Relaxed surfaces of TiO2 (C2/m)

Miller indices refer to the conventional cell with roughly a = 15.0 Å, b = 3.7 Å, c = 10.3 Å, beta = 133.2°. A slab's termination, or an adsorbate's site, needn't be the most stable one. Unless it was free, the lattice is the bulk crystal's, which may come from another functional.

A (110) slab (36 O and 18 Ti atoms), relaxed in r2SCAN:
54
Lattice="7.598 0 0 -0.7619 7.8745 0 0 0 24.3523" pbc="T T F"
O 0.668 5.024 7.315
O 3.483 7.664 7.554
O 6.968 2.361 7.724
O 3.378 4.792 7.913
Ti 1.86 3.904 8.111
O 6.189 7.208 8.107
O 2.019 1.979 8.195
Ti 4.434 6.287 8.35
Ti 0.322 0.997 8.455
Ti -0.106 5.881 8.747
O 5.864 4.821 8.801
O 0.982 7.463 8.815
Ti 3.388 0.595 8.935
O 4.509 2.126 9.152
Ti 6.029 2.981 9.233
O 1.045 4.398 9.675
O 3.758 6.899 9.869
O 7.293 1.557 10.023
O -0.368 6.145 10.795
O 3.098 0.678 10.989
O 6.219 3.449 11.207
Ti 0.795 4.74 11.605
Ti 3.442 7.121 11.848
O 5.912 0.293 11.898
O 2.218 5.687 11.931
Ti 7.061 1.84 12.028
O 1.117 2.922 12.067
O 4.804 5.747 12.285
Ti 6.457 6.83 12.325
O 3.702 2.983 12.422
O 0.77 0.503 12.455
Ti 2.479 1.549 12.505
Ti 5.125 3.93 12.748
O -0.299 5.22 13.145
O 3.584 0.117 13.364
O 6.288 2.524 13.557
O 6.225 7.113 14.329
O 2.162 1.771 14.484
O 4.876 4.272 14.677
Ti -0.109 5.689 15.119
O 1.411 6.544 15.2
Ti 3.294 0.2 15.418
O 4.938 1.207 15.537
Ti 6.026 2.789 15.606
O 0.056 3.849 15.551
Ti 5.598 7.672 15.897
Ti 1.487 2.382 16.002
O 7.329 1.462 16.245
Ti 4.06 4.766 16.241
O 3.901 6.69 16.158
O 2.542 3.878 16.439
O 6.55 6.309 16.629
O 2.437 1.006 16.798
O 5.253 3.646 17.037

A (110) slab with H2O added as an adsorbate (2 H, 37 O and 18 Ti atoms), relaxed in r2SCAN with the first 36 atoms held:
57
Lattice="7.598 0 0 -0.7619 7.8745 0 0 0 24.3523" pbc="T T F"
O 0.668 5.024 6.065
O 3.483 7.664 6.304
O 6.968 2.361 6.474
O 3.378 4.792 6.663
O 2.019 1.979 6.945
Ti 1.86 3.904 6.861
O 6.189 7.208 6.857
Ti 4.434 6.287 7.1
Ti 0.322 0.997 7.205
Ti -0.106 5.881 7.497
O 5.864 4.821 7.551
O 0.982 7.463 7.565
Ti 3.388 0.595 7.685
O 4.509 2.126 7.902
Ti 6.029 2.981 7.983
O 1.045 4.398 8.425
O 3.758 6.899 8.619
O 7.293 1.557 8.773
O -0.368 6.145 9.545
O 3.098 0.678 9.739
O 6.219 3.449 9.957
Ti 0.795 4.74 10.355
O 5.912 0.293 10.648
Ti 3.442 7.121 10.598
O 2.218 5.687 10.681
Ti 7.061 1.84 10.778
O 1.117 2.922 10.817
O 4.804 5.747 11.035
Ti 6.457 6.83 11.075
O 0.77 0.503 11.205
O 3.702 2.983 11.172
Ti 2.479 1.549 11.255
Ti 5.125 3.93 11.498
O -0.299 5.22 11.895
O 3.584 0.117 12.114
O 6.288 2.524 12.307
O 6.212 7.114 13.056
O 2.145 1.766 13.221
O 4.963 4.313 13.472
Ti -0.17 5.657 13.871
O 1.315 6.569 13.974
Ti 3.273 0.175 14.147
O 4.928 1.209 14.257
Ti 6.028 2.777 14.342
O 0.08 3.841 14.328
Ti 5.554 7.687 14.592
Ti 1.495 2.377 14.741
O 3.841 6.712 14.819
O 7.338 1.43 14.971
O 2.593 3.873 15.145
Ti 4.103 4.769 15.094
O 6.417 6.261 15.372
O 2.451 1.014 15.55
O 5.288 3.534 15.811
O 4.144 5.417 17.202
H 4.035 6.371 17.286
H 5.054 5.211 17.453

A (110) slab (36 O and 18 Ti atoms), relaxed in HSE06+D4 with the first 36 atoms held:
54
Lattice="7.598 0 0 -0.7619 7.8745 0 0 0 24.3523" pbc="T T F"
O 0.668 5.024 6.065
O 3.483 7.664 6.304
O 6.968 2.361 6.474
O 3.378 4.792 6.663
O 2.019 1.979 6.945
Ti 1.86 3.904 6.861
O 6.189 7.208 6.857
Ti 4.434 6.287 7.1
Ti 0.322 0.997 7.205
Ti -0.106 5.881 7.497
O 5.864 4.821 7.551
O 0.982 7.463 7.565
Ti 3.388 0.595 7.685
O 4.509 2.126 7.902
Ti 6.029 2.981 7.983
O 1.045 4.398 8.425
O 3.758 6.899 8.619
O 7.293 1.557 8.773
O -0.368 6.145 9.545
O 3.098 0.678 9.739
O 6.219 3.449 9.957
Ti 0.795 4.74 10.355
O 5.912 0.293 10.648
Ti 3.442 7.121 10.598
O 2.218 5.687 10.681
Ti 7.061 1.84 10.778
O 1.117 2.922 10.817
O 4.804 5.747 11.035
Ti 6.457 6.83 11.075
O 0.77 0.503 11.205
O 3.702 2.983 11.172
Ti 2.479 1.549 11.255
Ti 5.125 3.93 11.498
O -0.299 5.22 11.895
O 3.584 0.117 12.114
O 6.288 2.524 12.307
O 6.237 7.103 13.054
O 2.163 1.764 13.203
O 4.88 4.26 13.396
Ti -0.098 5.696 13.854
O 1.401 6.557 13.934
Ti 3.301 0.203 14.137
O 4.944 1.197 14.276
Ti 6.029 2.79 14.324
O 0.043 3.854 14.288
Ti 5.596 7.671 14.6
Ti 1.482 2.378 14.703
O 3.91 6.677 14.838
O 7.331 1.464 14.925
Ti 4.047 4.756 14.938
O 2.539 3.873 15.11
O 6.553 6.334 15.339
O 2.437 1.02 15.494
O 5.233 3.649 15.732

A (110) slab with H2O added as an adsorbate (2 H, 37 O and 18 Ti atoms), relaxed in HSE06+D4 with the first 36 atoms held:
57
Lattice="7.598 0 0 -0.7619 7.8745 0 0 0 24.3523" pbc="T T F"
O 0.668 5.024 6.065
O 3.483 7.664 6.304
O 6.968 2.361 6.474
O 3.378 4.792 6.663
O 2.019 1.979 6.945
Ti 1.86 3.904 6.861
O 6.189 7.208 6.857
Ti 4.434 6.287 7.1
Ti 0.322 0.997 7.205
Ti -0.106 5.881 7.497
O 5.864 4.821 7.551
O 0.982 7.463 7.565
Ti 3.388 0.595 7.685
O 4.509 2.126 7.902
Ti 6.029 2.981 7.983
O 1.045 4.398 8.425
O 3.758 6.899 8.619
O 7.293 1.557 8.773
O -0.368 6.145 9.545
O 3.098 0.678 9.739
O 6.219 3.449 9.957
Ti 0.795 4.74 10.355
O 5.912 0.293 10.648
Ti 3.442 7.121 10.598
O 2.218 5.687 10.681
Ti 7.061 1.84 10.778
O 1.117 2.922 10.817
O 4.804 5.747 11.035
Ti 6.457 6.83 11.075
O 0.77 0.503 11.205
O 3.702 2.983 11.172
Ti 2.479 1.549 11.255
Ti 5.125 3.93 11.498
O -0.299 5.22 11.895
O 3.584 0.117 12.114
O 6.288 2.524 12.307
O 6.231 7.105 13.034
O 2.145 1.755 13.193
O 4.946 4.294 13.436
Ti -0.145 5.67 13.856
O 1.327 6.573 13.957
Ti 3.287 0.181 14.117
O 4.933 1.2 14.252
Ti 6.027 2.782 14.314
O 0.062 3.848 14.312
Ti 5.56 7.683 14.549
Ti 1.484 2.367 14.694
O 3.859 6.702 14.753
O 7.334 1.438 14.911
Ti 4.072 4.759 15.033
O 2.579 3.865 15.067
O 6.445 6.298 15.333
O 2.446 1.024 15.496
O 5.261 3.549 15.755
O 4.078 5.401 17.137
H 4.014 6.353 17.242
H 4.947 5.127 17.45

A (110) slab with NH3 added as an adsorbate (3 H, 1 N, 36 O and 18 Ti atoms), relaxed in HSE06+D4 with the first 36 atoms held:
58
Lattice="7.598 0 0 -0.7619 7.8745 0 0 0 24.3523" pbc="T T F"
O 0.668 5.024 6.065
O 3.483 7.664 6.304
O 6.968 2.361 6.474
O 3.378 4.792 6.663
O 2.019 1.979 6.945
Ti 1.86 3.904 6.861
O 6.189 7.208 6.857
Ti 4.434 6.287 7.1
Ti 0.322 0.997 7.205
Ti -0.106 5.881 7.497
O 5.864 4.821 7.551
O 0.982 7.463 7.565
Ti 3.388 0.595 7.685
O 4.509 2.126 7.902
Ti 6.029 2.981 7.983
O 1.045 4.398 8.425
O 3.758 6.899 8.619
O 7.293 1.557 8.773
O -0.368 6.145 9.545
O 3.098 0.678 9.739
O 6.219 3.449 9.957
Ti 0.795 4.74 10.355
O 5.912 0.293 10.648
Ti 3.442 7.121 10.598
O 2.218 5.687 10.681
Ti 7.061 1.84 10.778
O 1.117 2.922 10.817
O 4.804 5.747 11.035
Ti 6.457 6.83 11.075
O 0.77 0.503 11.205
O 3.702 2.983 11.172
Ti 2.479 1.549 11.255
Ti 5.125 3.93 11.498
O -0.299 5.22 11.895
O 3.584 0.117 12.114
O 6.288 2.524 12.307
O 6.231 7.104 13.032
O 2.147 1.764 13.194
O 4.961 4.295 13.437
Ti -0.158 5.666 13.858
O 1.311 6.571 13.964
Ti 3.286 0.173 14.111
O 4.928 1.199 14.252
Ti 6.021 2.783 14.311
O 0.063 3.848 14.319
Ti 5.547 7.684 14.54
Ti 1.477 2.36 14.696
O 3.85 6.696 14.711
O 7.333 1.434 14.908
Ti 4.064 4.755 15.046
O 2.57 3.86 15.12
O 6.424 6.298 15.34
O 2.441 1.016 15.497
O 5.25 3.527 15.752
N 4.102 5.469 17.146
H 5.046 5.829 17.246
H 3.439 6.198 17.374
H 3.991 4.69 17.781
